Relaxed point defects in CdZn3Sn4N8 (P-4)

Each is one defect in a periodic cell, named by the atoms that it adds and removes. Nearby atoms may have rearranged, and its site needn't be the most stable one. Unless it was free, the lattice is the bulk crystal's, which may come from another functional.

N in place of one Sn atom (Cd4N33Sn15Zn12, charge -3), loosely relaxed in r2SCAN:
64
Lattice="-9.6409 0 0 0 -9.6409 0 -4.8205 -4.8205 9.635" pbc="T T T"
Cd -0.032 -4.743 0.048
Sn -7.294 -2.362 0.024
Sn -2.457 -2.345 0.015
Cd -0.042 -9.596 0.058
N -3.566 -8.379 1.266
N -8.374 -8.286 1.304
N -6.095 -6.051 1.31
N -1.322 -6.06 1.268
N -3.582 -3.51 1.307
N -6.142 -1.237 1.319
N -8.435 -3.443 1.401
N -1.276 -1.272 1.361
Zn -4.761 -7.204 2.41
Sn -7.223 -9.536 2.468
Zn -9.712 -7.252 2.513
Sn -7.27 -4.792 2.464
Sn -2.44 -4.802 2.462
Zn -4.839 -2.36 2.451
Sn -2.347 -9.56 2.556
Zn -9.708 -2.342 2.611
N -3.636 -10.843 3.611
N -5.902 -8.401 3.574
N -10.869 -8.317 3.645
N -8.457 -6.019 3.646
N -3.652 -5.998 3.629
N -6.021 -3.611 3.631
N -10.865 -3.63 3.667
N -8.351 -10.742 3.774
Zn -7.237 -7.294 4.68
Zn -2.428 -12.024 4.838
Sn -4.79 -9.642 4.819
Zn -12.018 -7.253 4.809
Sn -4.855 -4.848 4.823
Sn -9.682 -4.854 4.863
Zn -7.137 -2.519 4.908
N -8.53 -10.217 5.034
N -8.072 -9.103 5.424
N -11.105 -10.863 6.043
N -5.944 -10.881 6.018
N -3.665 -8.396 6.014
N -6.123 -6.054 5.958
N -10.921 -5.985 6.046
N -3.662 -3.67 6.008
N -8.466 -3.615 5.994
Sn -9.714 -11.9 7.021
Sn -9.652 -7.403 7.027
Zn -12.078 -9.619 7.149
Sn -4.775 -12.075 7.217
Zn -7.161 -9.717 7.221
Sn -4.87 -7.198 7.169
Zn -12.046 -4.789 7.201
Zn -7.312 -4.834 7.175
N -6.138 -13.196 8.318
N -10.916 -13.138 8.323
N -8.388 -10.892 8.298
N -6.159 -8.336 8.325
N -8.416 -6.103 8.318
N -13.255 -6.045 8.348
N -13.253 -10.867 8.41
N -11.037 -8.334 8.367
Sn -12.036 -12.005 9.617
Sn -7.279 -12.046 9.614
Cd -9.668 -9.583 9.579
Cd -9.669 -4.815 9.579

N in place of one Sn atom (Cd4N33Sn15Zn12, charge +2, atomic moments summing to 0.7 μB), loosely relaxed in r2SCAN:
64
Lattice="-9.6409 0 0 0 -9.6409 0 -4.8205 -4.8205 9.635" pbc="T T T"
Cd -0.013 -9.639 -0.001
Sn -2.413 -7.255 0.007
Sn -7.226 -7.232 0.003
Cd -4.834 -4.831 0.025
Sn -7.272 -2.368 0.056
N -3.603 -8.402 1.255
N -8.407 -8.338 1.318
N -6.121 -6.101 1.327
N -1.278 -6.075 1.276
N -3.592 -3.51 1.324
N -1.294 -1.299 1.284
N -8.429 -3.492 1.366
N -6.212 -1.219 1.43
Sn -2.431 -9.654 2.438
Zn -4.828 -7.244 2.437
Sn -2.45 -4.833 2.443
Zn -9.647 -7.191 2.457
Sn -7.254 -4.802 2.471
Zn -9.803 -2.477 2.453
Zn -4.861 -2.38 2.483
Sn -7.351 -9.551 2.608
N -11.011 -8.21 3.463
N -3.672 -6.019 3.622
N -3.612 -10.845 3.652
N -6.005 -8.424 3.67
N -8.444 -6.031 3.657
N -10.864 -3.656 3.66
N -6.057 -3.583 3.657
N -8.756 -10.529 4.088
Zn -7.159 -7.171 4.714
Zn -2.416 -2.429 4.71
Sn -4.81 -9.648 4.828
Zn -2.461 -7.22 4.794
Sn -9.658 -4.855 4.838
Sn -4.828 -4.803 4.817
Zn -7.18 -2.506 4.954
N -9.288 -9.931 5.187
N -10.387 -10.554 5.794
N -8.678 -8.844 5.764
N -6.016 -10.863 5.994
N -3.611 -8.441 5.994
N -10.864 -6.073 5.984
N -6.046 -6.024 5.992
N -8.449 -3.645 6.007
N -3.574 -3.607 5.977
Sn -9.736 -7.396 7.1
Sn -4.795 -12.077 7.182
Sn -9.584 -12.024 7.17
Zn -7.157 -9.735 7.21
Zn -12.04 -9.566 7.165
Sn -4.818 -7.221 7.169
Zn -7.262 -4.871 7.186
Zn -12.039 -4.839 7.155
N -8.444 -6.205 8.24
N -6.12 -13.206 8.309
N -10.925 -13.146 8.272
N -13.128 -10.898 8.283
N -8.342 -10.895 8.348
N -6.134 -8.372 8.286
N -13.183 -6.077 8.328
N -10.978 -8.381 8.401
Cd -4.804 -9.626 9.602
Sn -7.279 -7.254 9.606
Cd -9.709 -4.882 9.6

Cd in place of one N atom (Cd5N31Sn16Zn12, charge +1), loosely relaxed in r2SCAN:
64
Lattice="-9.6409 0 0 0 -9.6409 0 -4.8205 -4.8205 9.635" pbc="T T T"
Sn -2.407 -7.222 0.026
N -3.539 -8.374 1.302
N -6.095 -6.135 1.265
N -8.356 -3.553 1.286
N -3.568 -3.512 1.281
N -6.019 -1.354 1.308
N -1.234 -1.297 1.279
N -1.286 -6.071 1.361
Cd -8.955 -8.185 1.471
Sn -2.427 -9.687 2.435
Zn -4.832 -7.256 2.449
Sn -7.222 -4.837 2.436
Sn -7.183 -9.815 2.546
Sn -2.466 -4.738 2.476
Zn -9.607 -2.432 2.46
Zn -4.803 -2.447 2.496
Zn -10.133 -6.79 3.058
N -3.587 -10.889 3.642
N -10.829 -8.508 3.639
N -5.982 -8.471 3.637
N -3.625 -6.024 3.617
N -6.004 -3.663 3.637
N -10.838 -3.586 3.642
N -8.405 -11.023 3.734
N -8.444 -5.991 3.691
Sn -9.562 -9.701 4.802
Sn -4.779 -9.662 4.803
Zn -7.195 -7.269 4.806
Zn -2.462 -7.182 4.842
Sn -4.814 -4.844 4.837
Zn -12.028 -12.048 4.853
Sn -9.615 -4.702 4.878
Zn -7.155 -2.479 4.863
N -3.57 -8.427 5.929
N -10.811 -6.012 5.95
N -10.799 -10.842 5.986
N -6.007 -10.838 5.972
N -8.403 -8.453 5.971
N -6.014 -6.05 6.009
N -3.601 -3.634 6
N -8.374 -3.618 6.058
Sn -4.79 -12.016 7.149
Zn -11.971 -9.567 7.065
Zn -7.195 -9.646 7.142
Sn -4.794 -7.303 7.133
Sn -9.602 -7.226 7.138
Zn -12.012 -4.816 7.135
Sn -9.569 -12.007 7.181
Zn -7.218 -4.849 7.161
N -13.168 -10.735 8.152
N -10.88 -13.166 8.271
N -6.109 -13.138 8.304
N -10.875 -8.364 8.292
N -6.086 -8.39 8.323
N -13.098 -6.157 8.262
N -8.347 -6.082 8.324
N -8.306 -10.875 8.351
Cd -4.99 -5.07 9.281
Sn -12.052 -11.919 9.416
Cd -14.448 -9.666 9.631
Cd -9.634 -9.637 9.621
Sn -11.998 -7.266 9.627
Sn -7.241 -7.257 9.603
Cd -9.664 -4.816 9.624

Cd in place of one N atom (Cd5N31Sn16Zn12, charge +3), loosely relaxed in r2SCAN:
64
Lattice="-9.6409 0 0 0 -9.6409 0 -4.8205 -4.8205 9.635" pbc="T T T"
Sn -7.22 -7.251 0.01
Sn -2.388 -7.343 0.048
Sn -2.426 -2.425 0.013
Cd -9.635 -0.009 0.005
Sn -7.32 -2.397 0.061
N -3.548 -8.455 1.313
N -8.359 -8.382 1.31
N -6.091 -6.107 1.31
N -1.267 -6.133 1.284
N -3.552 -3.56 1.288
N -8.483 -3.51 1.303
N -6.086 -1.324 1.299
N -1.265 -1.303 1.28
Sn -7.237 -9.687 2.446
Zn -9.64 -7.255 2.436
Zn -4.75 -7.236 2.383
Sn -2.392 -4.835 2.437
Sn -7.234 -4.742 2.373
Sn -2.379 -9.69 2.489
Zn -9.683 -2.383 2.516
Zn -4.798 -2.423 2.457
N -8.443 -5.982 3.547
N -3.598 -10.895 3.642
N -5.944 -8.511 3.57
N -10.812 -8.443 3.64
N -3.628 -6.041 3.593
N -10.847 -3.624 3.629
N -6.034 -3.599 3.612
N -8.443 -10.835 3.678
Zn -6.916 -6.979 4.201
Zn -2.433 -7.257 4.727
Sn -4.81 -4.81 4.749
Sn -4.777 -9.693 4.813
Sn -9.626 -4.81 4.779
Zn -12.02 -2.423 4.802
Zn -7.232 -2.43 4.806
Sn -9.605 -9.588 4.876
N -6.039 -6.094 5.933
N -10.953 -5.957 5.899
N -3.607 -3.65 5.944
N -5.968 -10.919 5.983
N -10.821 -10.839 6.001
N -3.568 -8.477 5.965
N -8.43 -3.639 5.977
Cd -7.656 -7.896 6.439
Sn -4.709 -7.229 7.124
Zn -7.238 -4.807 7.116
Sn -4.773 -12.151 7.177
Sn -9.637 -12.084 7.164
Zn -12.081 -9.723 7.153
Zn -12.086 -4.748 7.154
Sn -10.076 -7.061 7.325
Zn -6.905 -10.125 7.492
N -6.155 -8.351 8.203
N -8.39 -6.197 8.213
N -6.114 -13.255 8.304
N -10.918 -13.213 8.325
N -13.191 -10.957 8.33
N -13.154 -6.073 8.307
N -8.363 -11.008 8.399
N -11.058 -8.439 8.406
Cd -9.632 -9.658 9.623
Cd -4.825 -9.682 9.618
Cd -9.651 -4.846 9.634

Cd in place of one Sn atom (Cd5N32Sn15Zn12, charge -2), relaxed in r2SCAN:
64
Lattice="-9.6409 0 0 0 -9.6409 0 -4.8205 -4.8205 9.635" pbc="T T T"
Cd -0.011 -9.639 0.004
Sn -7.232 -7.221 0.004
Sn -2.409 -7.237 0.005
Cd -9.633 -4.819 0.002
N -8.373 -8.355 1.311
N -3.547 -8.356 1.315
N -6.092 -6.106 1.316
N -1.263 -6.109 1.314
N -8.399 -3.537 1.339
N -3.535 -3.533 1.299
N -6.105 -1.292 1.303
N -1.242 -1.286 1.339
Zn -4.82 -2.415 2.447
Sn -7.235 -9.651 2.461
Sn -2.399 -9.643 2.464
Zn -9.635 -7.23 2.487
Zn -4.821 -7.233 2.451
Sn -7.241 -4.822 2.465
Sn -2.402 -4.812 2.461
Zn -9.637 -2.408 2.49
N -8.441 -10.859 3.634
N -3.622 -10.854 3.631
N -10.837 -8.44 3.644
N -6.001 -8.439 3.607
N -3.64 -6.023 3.605
N -10.835 -3.602 3.632
N -6.019 -3.611 3.633
N -8.438 -6.024 3.652
Sn -9.607 -9.617 4.843
Sn -4.829 -9.647 4.804
Zn -12.045 -7.217 4.814
Zn -7.234 -7.249 4.827
Sn -9.672 -4.846 4.844
Sn -4.809 -4.818 4.805
Zn -12.04 -2.411 4.806
Zn -7.238 -2.411 4.812
N -8.313 -8.511 5.923
N -10.976 -5.95 5.916
N -6.019 -10.855 5.984
N -10.848 -10.842 5.986
N -3.626 -8.451 5.979
N -6.008 -6.014 5.982
N -8.431 -3.623 5.99
N -3.619 -3.607 5.984
Zn -12.05 -4.832 7.149
Sn -9.64 -12.052 7.17
Sn -4.819 -12.051 7.165
Zn -12.053 -9.641 7.173
Zn -7.236 -9.636 7.15
Cd -9.645 -7.229 7.181
Sn -4.816 -7.233 7.171
Zn -7.222 -4.83 7.174
N -10.935 -13.179 8.33
N -6.089 -13.17 8.33
N -13.195 -10.928 8.33
N -8.35 -10.921 8.332
N -6.089 -8.378 8.334
N -13.196 -6.081 8.339
N -11.042 -8.476 8.403
N -8.247 -5.983 8.404
Cd -9.642 -9.613 9.609
Sn -12.065 -7.262 9.629
Sn -7.219 -7.199 9.627
Cd -9.643 -4.845 9.612

Cd in place of one Sn atom (Cd5N32Sn15Zn12, charge -1, atomic moments summing to 0.8 μB), relaxed in r2SCAN:
64
Lattice="-9.6409 0 0 0 -9.6409 0 -4.8205 -4.8205 9.635" pbc="T T T"
Cd -0.006 -9.635 0.002
Sn -7.23 -7.226 0
Sn -2.411 -7.232 0.002
Cd -9.63 -4.823 0.012
Sn -2.378 -2.401 0.012
N -8.374 -8.355 1.309
N -3.559 -8.378 1.294
N -6.093 -6.109 1.313
N -1.268 -6.112 1.315
N -8.398 -3.527 1.345
N -3.538 -3.535 1.303
N -6.099 -1.292 1.296
N -1.239 -1.279 1.34
Zn -4.826 -7.238 2.445
Zn -4.82 -2.416 2.449
Sn -7.235 -9.649 2.453
Sn -2.401 -9.644 2.467
Zn -9.633 -7.228 2.483
Sn -7.237 -4.821 2.464
Sn -2.402 -4.813 2.466
Zn -9.637 -2.402 2.499
N -3.623 -10.854 3.632
N -8.437 -10.841 3.65
N -10.842 -8.43 3.644
N -6.007 -8.44 3.613
N -8.438 -6.025 3.649
N -3.645 -6.031 3.599
N -10.836 -3.597 3.632
N -6.021 -3.607 3.633
Sn -9.63 -9.613 4.844
Sn -4.825 -9.648 4.808
Zn -7.224 -7.233 4.816
Zn -2.415 -7.216 4.817
Sn -9.67 -4.841 4.838
Sn -4.811 -4.817 4.801
Zn -12.042 -2.41 4.809
Zn -7.236 -2.415 4.815
N -8.3 -8.499 5.929
N -10.966 -5.956 5.917
N -6.024 -10.851 5.986
N -10.85 -10.838 5.992
N -3.624 -8.45 5.983
N -6.011 -6.014 5.98
N -8.431 -3.625 5.991
N -3.62 -3.607 5.981
Zn -12.058 -4.834 7.146
Sn -9.64 -12.054 7.169
Sn -4.82 -12.053 7.166
Zn -12.06 -9.639 7.178
Zn -7.223 -9.644 7.162
Cd -9.658 -7.216 7.189
Sn -4.815 -7.232 7.169
Zn -7.211 -4.821 7.166
N -10.934 -13.19 8.324
N -6.095 -13.176 8.33
N -13.195 -10.927 8.332
N -8.353 -10.917 8.33
N -6.087 -8.38 8.335
N -13.195 -6.082 8.337
N -11.029 -8.47 8.398
N -8.227 -6 8.392
Cd -9.642 -9.617 9.614
Sn -12.069 -7.262 9.627
Cd -9.652 -4.854 9.598

Zn in place of one N atom (Cd4N31Sn16Zn13, charge +1), loosely relaxed in r2SCAN:
64
Lattice="-9.6409 0 0 0 -9.6409 0 -4.8205 -4.8205 9.635" pbc="T T T"
Cd -9.509 -9.497 0.048
Cd -4.862 -4.881 0.019
N -8.415 -3.482 1.248
N -3.536 -8.368 1.289
N -6.259 -6.201 1.322
N -1.302 -6.068 1.276
N -3.564 -3.52 1.267
N -6.05 -1.359 1.304
N -1.204 -1.22 1.268
Sn -2.413 -9.658 2.444
Sn -2.442 -4.777 2.439
Sn -7.232 -4.655 2.413
Sn -7.302 -9.873 2.487
Zn -7.435 -7.432 2.493
Zn -4.726 -7.254 2.464
Zn -9.687 -2.421 2.462
Zn -4.772 -2.406 2.481
Zn -9.974 -7.069 2.636
N -3.601 -10.846 3.649
N -6.008 -8.458 3.649
N -8.421 -6.013 3.57
N -3.61 -6.02 3.621
N -10.845 -3.631 3.633
N -5.992 -3.595 3.648
N -8.472 -11.022 3.734
N -10.851 -8.468 3.656
Zn -12.041 -12.052 4.83
Sn -9.607 -9.67 4.807
Sn -4.786 -9.631 4.842
Zn -2.426 -7.216 4.833
Sn -9.644 -4.809 4.833
Sn -4.812 -4.834 4.816
Zn -7.203 -2.459 4.886
Zn -7.158 -7.28 5.046
N -10.831 -10.839 5.975
N -6.045 -10.819 5.975
N -8.438 -8.459 6.012
N -3.595 -8.388 5.989
N -10.832 -6.043 5.975
N -6.002 -6 6.034
N -8.413 -3.667 6.012
N -3.613 -3.624 5.975
Sn -4.838 -12.039 7.129
Zn -12.012 -9.604 7.1
Zn -12.029 -4.815 7.123
Sn -9.621 -12.041 7.154
Zn -7.215 -9.639 7.188
Sn -9.63 -7.232 7.188
Sn -4.785 -7.211 7.209
Zn -7.222 -4.825 7.205
N -13.201 -10.799 8.167
N -10.908 -13.18 8.266
N -6.08 -13.189 8.33
N -8.359 -10.899 8.333
N -10.904 -8.395 8.324
N -6.1 -8.347 8.323
N -8.368 -6.074 8.341
N -13.152 -6.034 8.343
Sn -12.287 -12.16 9.429
Cd -9.687 -14.436 9.63
Sn -7.233 -12.061 9.607
Cd -4.812 -9.656 9.587
Sn -12.029 -7.229 9.587
Sn -7.211 -7.197 9.623

Sn in place of one N atom (Cd4N31Sn17Zn12, charge +1), loosely relaxed in r2SCAN:
64
Lattice="-9.6409 0 0 0 -9.6409 0 -4.8205 -4.8205 9.635" pbc="T T T"
Sn -2.394 -7.198 0.041
Cd -9.601 -4.851 0.008
Sn -7.189 -2.427 0.002
N -3.519 -8.365 1.316
Sn -8.875 -8.3 1.28
N -6.045 -6.107 1.287
N -8.347 -3.542 1.301
N -3.62 -3.514 1.308
N -5.992 -1.358 1.3
N -1.272 -1.336 1.303
N -1.355 -5.971 1.352
Sn -7.214 -4.842 2.438
Sn -7.113 -9.797 2.541
Sn -2.406 -9.668 2.469
Zn -4.801 -7.239 2.467
Sn -2.493 -4.713 2.509
Zn -9.601 -2.425 2.472
Zn -4.815 -2.44 2.519
Zn -10.132 -6.929 2.902
N -8.463 -6.044 3.63
N -8.401 -10.953 3.712
N -3.593 -10.886 3.651
N -5.967 -8.453 3.652
N -3.627 -6.012 3.66
N -6.017 -3.66 3.651
N -10.839 -3.574 3.653
N -10.957 -8.485 3.791
Sn -9.588 -9.664 4.81
Sn -4.764 -9.654 4.817
Zn -7.209 -7.264 4.801
Sn -9.628 -4.758 4.829
Zn -7.163 -2.447 4.84
Zn -12.019 -12.035 4.865
Zn -2.463 -7.18 4.885
Sn -4.825 -4.832 4.858
N -10.785 -10.841 5.997
N -6 -10.829 5.977
N -8.402 -8.443 5.983
N -3.587 -8.431 5.978
N -6.025 -6.053 6.014
N -10.817 -6.001 5.973
N -8.363 -3.642 5.978
N -3.602 -3.623 6.011
Sn -9.519 -12.021 7.126
Zn -11.97 -9.578 7.087
Zn -7.193 -9.641 7.145
Sn -4.813 -7.307 7.148
Sn -9.606 -7.216 7.143
Zn -12.008 -4.803 7.142
Zn -7.252 -4.848 7.127
Sn -4.774 -11.997 7.16
N -10.79 -13.193 8.218
N -13.123 -10.774 8.203
N -6.148 -13.107 8.261
N -8.301 -10.882 8.336
N -6.089 -8.397 8.35
N -10.889 -8.342 8.298
N -13.127 -6.12 8.289
N -8.331 -6.091 8.329
Cd -5.184 -5.149 9.194
Sn -11.903 -11.954 9.408
Cd -9.628 -14.454 9.633
Cd -9.629 -9.631 9.592
Sn -7.278 -7.298 9.631

Sn in place of one N atom (Cd4N31Sn17Zn12, charge +3), loosely relaxed in r2SCAN:
64
Lattice="-9.6409 0 0 0 -9.6409 0 -4.8205 -4.8205 9.635" pbc="T T T"
Cd -4.818 -9.636 0.021
N -6.029 -6.12 1.244
N -3.563 -3.462 1.24
N -1.099 -1.423 1.184
N -8.3 -3.592 1.264
N -6.048 -1.304 1.318
N -3.391 -8.4 1.357
N -1.317 -6.155 1.378
Sn -9.207 -7.427 2.117
Sn -2.318 -9.951 2.355
Zn -4.957 -7.307 2.405
Sn -7.114 -4.797 2.418
Sn -2.385 -4.601 2.431
Sn -7.269 -9.701 2.462
Zn -9.49 -2.461 2.461
Zn -4.821 -2.404 2.476
Zn -2.396 -7.305 2.816
N -10.623 -8.583 3.359
N -5.968 -8.488 3.621
N -8.347 -6.093 3.559
N -3.555 -5.948 3.604
N -10.749 -3.579 3.64
N -5.954 -3.639 3.646
N -8.373 -10.968 3.7
N -3.545 -10.923 3.65
Sn -9.544 -9.702 4.808
Sn -4.745 -9.657 4.776
Zn -7.126 -7.292 4.821
Sn -9.569 -4.846 4.762
Zn -7.164 -2.456 4.839
Sn -4.796 -4.824 4.856
Zn -11.984 -2.436 4.86
Zn -12.144 -7.003 5.25
N -5.964 -10.853 5.934
N -10.808 -10.833 5.974
N -8.383 -8.443 5.956
N -3.579 -8.426 5.982
N -5.989 -6.053 5.996
N -10.736 -5.966 6.029
N -8.391 -3.684 5.982
N -3.543 -3.65 5.995
Sn -9.616 -12.086 7.128
Sn -4.753 -12.026 7.111
Zn -7.179 -9.686 7.078
Zn -11.959 -9.588 7.106
Zn -7.182 -4.838 7.141
Sn -4.808 -7.263 7.197
Sn -9.543 -7.231 7.168
Zn -11.989 -4.788 7.203
N -13.17 -10.776 8.193
N -5.997 -13.201 8.297
N -8.315 -10.939 8.258
N -10.846 -8.365 8.29
N -6.094 -8.446 8.281
N -13.1 -6.115 8.313
N -8.315 -6.039 8.329
N -10.918 -13.158 8.373
Sn -7.196 -12.082 9.522
Sn -12.084 -11.891 9.513
Sn -7.196 -7.261 9.531
Cd -14.393 -4.864 9.543
Cd -9.562 -9.657 9.565
Cd -14.446 -9.64 9.616
Sn -11.965 -7.258 9.619

Sn in place of one N atom (Cd4N31Sn17Zn12, charge +5), loosely relaxed in r2SCAN:
64
Lattice="-9.6409 0 0 0 -9.6409 0 -4.8205 -4.8205 9.635" pbc="T T T"
N -1.247 -6.132 1.201
N -8.387 -3.585 1.232
N -6.033 -1.353 1.222
N -1.204 -1.258 1.244
N -3.521 -8.339 1.266
N -6.105 -6.16 1.279
N -3.505 -3.567 1.272
Sn -9.43 -7.379 1.985
Zn -9.635 -2.451 2.34
Sn -2.41 -9.662 2.375
Zn -4.799 -7.259 2.404
Sn -7.198 -4.795 2.385
Sn -2.381 -4.849 2.419
Zn -4.736 -2.461 2.441
Sn -7.035 -9.89 2.562
N -10.54 -8.591 3.4
N -8.507 -6.076 3.526
N -10.852 -3.573 3.549
N -8.363 -11.037 3.58
N -3.588 -10.829 3.594
N -5.997 -8.458 3.585
N -3.635 -6.024 3.567
N -6.005 -3.625 3.577
Zn -9.859 -7.264 4.656
Sn -9.554 -9.916 4.779
Sn -4.76 -9.647 4.808
Zn -7.106 -7.277 4.8
Sn -4.83 -4.815 4.767
Sn -9.622 -4.62 4.765
Zn -7.12 -2.482 4.838
Zn -2.441 -2.435 4.754
Zn -2.7 -7.025 4.959
N -6.009 -10.826 5.945
N -8.537 -8.405 5.862
N -10.75 -6.019 5.934
N -6.027 -6.026 5.937
N -3.599 -3.642 5.931
N -10.868 -10.912 5.951
N -3.598 -8.415 5.989
N -8.379 -3.612 5.998
Sn -4.798 -12.056 7.097
Zn -7.211 -9.657 7.111
Zn -11.995 -9.617 7.078
Zn -12.075 -4.808 7.121
Zn -7.191 -4.847 7.137
Sn -9.635 -12.067 7.169
Sn -4.85 -7.218 7.162
Sn -9.592 -7.241 7.313
N -13.16 -10.872 8.211
N -10.928 -13.243 8.291
N -6.061 -13.185 8.281
N -8.367 -10.884 8.268
N -10.921 -8.412 8.313
N -6.146 -8.369 8.253
N -13.149 -6.08 8.286
N -8.298 -6.064 8.336
Sn -7.261 -12.071 9.527
Sn -11.988 -11.953 9.466
Cd -4.821 -9.611 9.488
Cd -4.817 -4.846 9.519
Cd -9.613 -14.45 9.615
Cd -9.616 -9.652 9.634
Sn -12.066 -7.27 9.582
Sn -7.193 -7.243 9.621

Sn in place of one N atom (Cd4N31Sn17Zn12, charge -1), loosely relaxed in r2SCAN:
64
Lattice="-9.6409 0 0 0 -9.6409 0 -4.8205 -4.8205 9.635" pbc="T T T"
Cd -9.605 -4.863 0.048
Sn -7.319 -2.353 0.04
Cd -9.64 -9.635 0.059
Cd -4.89 -9.583 0.089
Sn -2.372 -7.319 0.059
Sn -7.211 -7.212 0.056
N -3.559 -8.359 1.335
N -1.251 -6.133 1.327
N -6.062 -6.046 1.312
N -8.417 -3.514 1.305
N -3.553 -3.526 1.293
N -6.13 -1.28 1.337
N -1.292 -1.277 1.327
N -8.361 -8.347 1.351
Zn -4.757 -7.17 2.421
Sn -2.393 -4.814 2.427
Sn -7.203 -4.717 2.42
Zn -9.686 -2.438 2.444
Zn -4.823 -2.388 2.446
Sn -2.469 -9.664 2.466
Sn -7.253 -9.646 2.519
Zn -9.632 -7.247 2.518
N -5.88 -8.447 3.515
N -8.469 -10.952 3.582
N -10.905 -8.45 3.609
N -3.595 -6 3.622
N -8.416 -5.94 3.563
N -10.84 -3.63 3.628
N -5.995 -3.565 3.642
N -3.638 -10.877 3.661
Zn -6.896 -6.925 4.48
Sn -9.774 -9.78 4.748
Zn -7.237 -12.052 4.834
Sn -4.814 -9.642 4.839
Zn -12.044 -7.222 4.809
Sn -9.631 -4.823 4.819
Sn -4.732 -4.732 4.785
Zn -2.411 -2.444 4.791
N -10.946 -10.923 6.02
N -5.936 -10.929 6.026
Sn -8.027 -8.393 6.027
N -3.611 -8.428 6.004
N -10.936 -5.924 5.99
N -5.919 -5.882 5.981
N -8.438 -3.617 6.009
N -3.538 -3.611 5.993
Sn -4.725 -12.115 7.203
Sn -9.645 -12.048 7.188
Zn -12.053 -9.629 7.186
Sn -4.809 -7.189 7.159
Zn -12.056 -4.765 7.195
Zn -7.225 -4.805 7.173
Sn -9.804 -7.063 7.318
Zn -6.919 -9.968 7.515
N -6.063 -13.204 8.338
N -13.194 -6.027 8.328
N -10.935 -13.162 8.363
N -8.347 -11.003 8.432
N -13.153 -10.918 8.364
N -11.041 -8.327 8.408
N -6.007 -8.327 8.426
N -8.378 -5.944 8.438
Cd -9.636 -9.594 9.574
Sn -7.25 -7.191 9.63

Sn in place of one N atom (Cd4N31Sn17Zn12, charge +2, atomic moments summing to 0.8 μB), loosely relaxed in r2SCAN:
64
Lattice="-9.6409 0 0 0 -9.6409 0 -4.8205 -4.8205 9.635" pbc="T T T"
Cd -4.829 -9.632 -0.001
Sn -2.421 -7.2 0.034
Cd -9.631 -4.831 0.007
Sn -7.195 -2.432 0
N -3.532 -8.37 1.313
Sn -8.796 -8.273 1.33
N -6.065 -6.122 1.292
N -1.354 -5.993 1.341
N -8.357 -3.545 1.299
N -3.594 -3.507 1.3
N -5.998 -1.368 1.304
N -1.25 -1.315 1.3
Sn -7.222 -4.828 2.447
Sn -2.42 -9.679 2.455
Zn -4.802 -7.254 2.474
Sn -2.488 -4.721 2.503
Zn -4.804 -2.45 2.515
Zn -9.611 -2.435 2.478
Sn -7.085 -9.863 2.61
Zn -10.126 -6.893 2.895
N -8.462 -6.047 3.628
N -3.627 -6.019 3.647
N -6.012 -3.66 3.65
N -8.41 -10.991 3.738
N -3.592 -10.89 3.652
N -10.9 -8.49 3.717
N -5.962 -8.458 3.664
N -10.84 -3.586 3.654
Sn -9.584 -9.675 4.814
Sn -4.76 -9.661 4.828
Zn -7.206 -7.264 4.811
Sn -9.633 -4.765 4.84
Zn -12.024 -12.046 4.862
Zn -2.45 -7.182 4.856
Sn -4.822 -4.84 4.852
Zn -7.163 -2.473 4.86
N -10.799 -10.843 5.994
N -6.009 -10.832 5.978
N -8.407 -8.444 5.98
N -3.572 -8.421 5.958
N -10.823 -6.015 5.971
N -6.025 -6.049 6.016
N -8.375 -3.654 5.999
N -3.605 -3.629 6.011
Sn -9.534 -12.026 7.128
Sn -4.791 -12.01 7.15
Zn -11.968 -9.563 7.07
Zn -7.196 -9.637 7.142
Sn -4.803 -7.298 7.144
Sn -9.608 -7.222 7.149
Zn -7.25 -4.853 7.14
Zn -12.016 -4.816 7.134
N -10.833 -13.185 8.235
N -13.163 -10.742 8.176
N -6.145 -13.108 8.282
N -8.319 -10.879 8.332
N -10.892 -8.354 8.304
N -6.091 -8.385 8.333
N -13.126 -6.118 8.294
N -8.345 -6.082 8.333
Cd -5.136 -5.106 9.222
Sn -11.896 -11.847 9.346
Cd -9.614 -9.614 9.605
Sn -7.261 -7.276 9.618

Sn in place of one N atom (Cd4N31Sn17Zn12, charge +4, atomic moments summing to 0.7 μB), loosely relaxed in r2SCAN:
64
Lattice="-9.6409 0 0 0 -9.6409 0 -4.8205 -4.8205 9.635" pbc="T T T"
Cd -4.793 -0.006 0.009
N -3.544 -3.473 1.237
N -1.1 -1.41 1.174
N -6.041 -6.118 1.25
N -8.307 -3.586 1.262
N -6.031 -1.322 1.294
N -3.397 -8.394 1.362
N -1.319 -6.162 1.378
Sn -9.279 -7.374 2.156
Sn -2.319 -9.951 2.352
Zn -4.957 -7.301 2.398
Sn -7.124 -4.789 2.42
Sn -2.379 -4.601 2.446
Zn -9.508 -2.46 2.442
Sn -7.19 -9.758 2.487
Zn -4.8 -2.423 2.474
Zn -2.418 -7.313 2.83
N -10.629 -8.578 3.368
N -3.549 -10.918 3.647
N -5.975 -8.48 3.618
N -8.359 -6.081 3.562
N -3.559 -5.946 3.606
N -10.745 -3.569 3.642
N -5.958 -3.631 3.638
N -8.394 -10.94 3.676
Sn -9.563 -9.69 4.821
Sn -4.738 -9.655 4.785
Zn -7.138 -7.287 4.826
Sn -9.575 -4.835 4.772
Zn -7.161 -2.447 4.832
Sn -4.801 -4.816 4.852
Zn -11.989 -2.436 4.86
Zn -12.147 -7 5.261
N -5.962 -10.85 5.935
N -10.815 -10.838 5.979
N -8.385 -8.444 5.954
N -3.579 -8.429 5.993
N -5.993 -6.052 5.983
N -10.734 -5.966 6.031
N -8.379 -3.669 5.969
N -3.545 -3.648 5.993
Sn -9.6 -12.08 7.122
Sn -4.76 -12.036 7.113
Zn -7.178 -9.683 7.079
Zn -11.969 -9.602 7.121
Zn -7.181 -4.838 7.135
Sn -4.814 -7.253 7.195
Sn -9.546 -7.235 7.17
Zn -11.991 -4.792 7.193
N -13.167 -10.823 8.239
N -6.003 -13.203 8.301
N -8.315 -10.93 8.263
N -10.851 -8.373 8.288
N -6.088 -8.447 8.276
N -13.106 -6.105 8.31
N -8.307 -6.047 8.318
N -10.887 -13.183 8.353
Sn -7.206 -12.088 9.518
Sn -12.016 -11.921 9.501
Sn -7.187 -7.263 9.524
Cd -14.386 -4.847 9.547
Cd -14.446 -9.633 9.611
Cd -9.563 -9.649 9.569
Sn -11.979 -7.265 9.603
